CoAu7Si2 (I4/mmm)

This crystal was modelled from MnPt7Si2 (I4/mmm; itself a constructed crystal) by replacing Mn by Co, then replacing Pt by Au. The last r2SCAN run on this cell left a force of 0.10 eV/Å and a stress of 1.1 GPa, so it isn't at rest in the electronic state that this run found.

How was it computed?
The geometry is from r2SCAN (VASP, 450 eV cutoff) under symmetry constraints. Values from PBEsol (VASP) follow a separate relaxation.

Computing times, on virtual CPUs of a shared Intel Xeon server
Method | k-points | One run
r2SCAN (VASP) | 8×8×8 | not given
PBEsol (VASP) | 8×8×8 | not given
LAK (VASP) | 8×8×8 | not given
MS0 (VASP) | 8×8×8 | not given
PBEsol+DMFT (w2dynamics) | 8×8×8 | 12 min on 8 CPUs
One run is the wall time to compute the 10-atom cell from scratch, at fixed geometry with those k-points, plus any analysis of its bands, orbitals and charges, which differs between methods. DMFT's k-points and times are for primitive cells, which can have fewer atoms, and one run covers its bands and all the iterations of its loop.

r2SCAN tends to overstate a metal's moments. The density of states is a broadened average over interpolated bands, and can be 20% or more from the value at the Fermi level itself. The spins were started parallel, and another order may lie lower. A review of the runs doubts the density of states and formation energy from r2SCAN (VASP), as the run may have ended in a false, metastable or unconverged electronic or spin state.

Where are the atoms?
The crystal is tetragonal (I4/mmm). Its primitive cell in POSCAR format:
CoAu7Si2
1.0
0 0 -4.1811
0 -4.1811 0
-9.8889 2.0906 -2.0906
Si Co Au
2 1 7
Direct
0.327 0.673 0.346
0.673 0.327 0.654
0 0 0
0.5 0.5 0
0.75 0.75 0.5
0.25 0.25 0.5
0.598 0.902 0.804
0.402 0.098 0.196
0.098 0.402 0.804
0.902 0.598 0.196

What does the calculation predict?
Property | r2SCAN | PBEsol
Formation energy (eV/atom) | 0.135 | 0.077
Spin moment per atom (μB) | 0.21 | 0.19
Volume per atom (Å³) | 17.29 | 16.77
Density of states at E_F (states/eV per atom) | 0.89 | 0.70

It has no band gap in r2SCAN. With 11×11×11 k-points in place of 8×8×8, r2SCAN gives a formation energy of 0.069 eV/atom and a density of states at E_F of 0.35 states/eV per atom. In Quantum ESPRESSO, PBEsol gives a density of states at E_F of 0.80 states/eV per atom (while in VASP it gives 0.70 states/eV per atom). LAK in the program VASP disagrees on the density of states at E_F, giving 0.33 states/eV per atom. Dynamical mean-field theory (PBEsol+DMFT in w2dynamics; U = 7.3 eV and J = 0.88 eV on Co d) describes the paramagnet at 600 K. Such results depend on U and J. The paramagnet is a metal whose carriers scatter off the localised d electrons of Co, so no mass enhancement is given. It has unscreened d moments of up to 1.9 μB.

What is known of its stability?
At 0 K, the machine-learned potential MACE-MPA-0 finds no imaginary vibration in a supercell of 40 atoms. In r2SCAN it is unstable against its elements.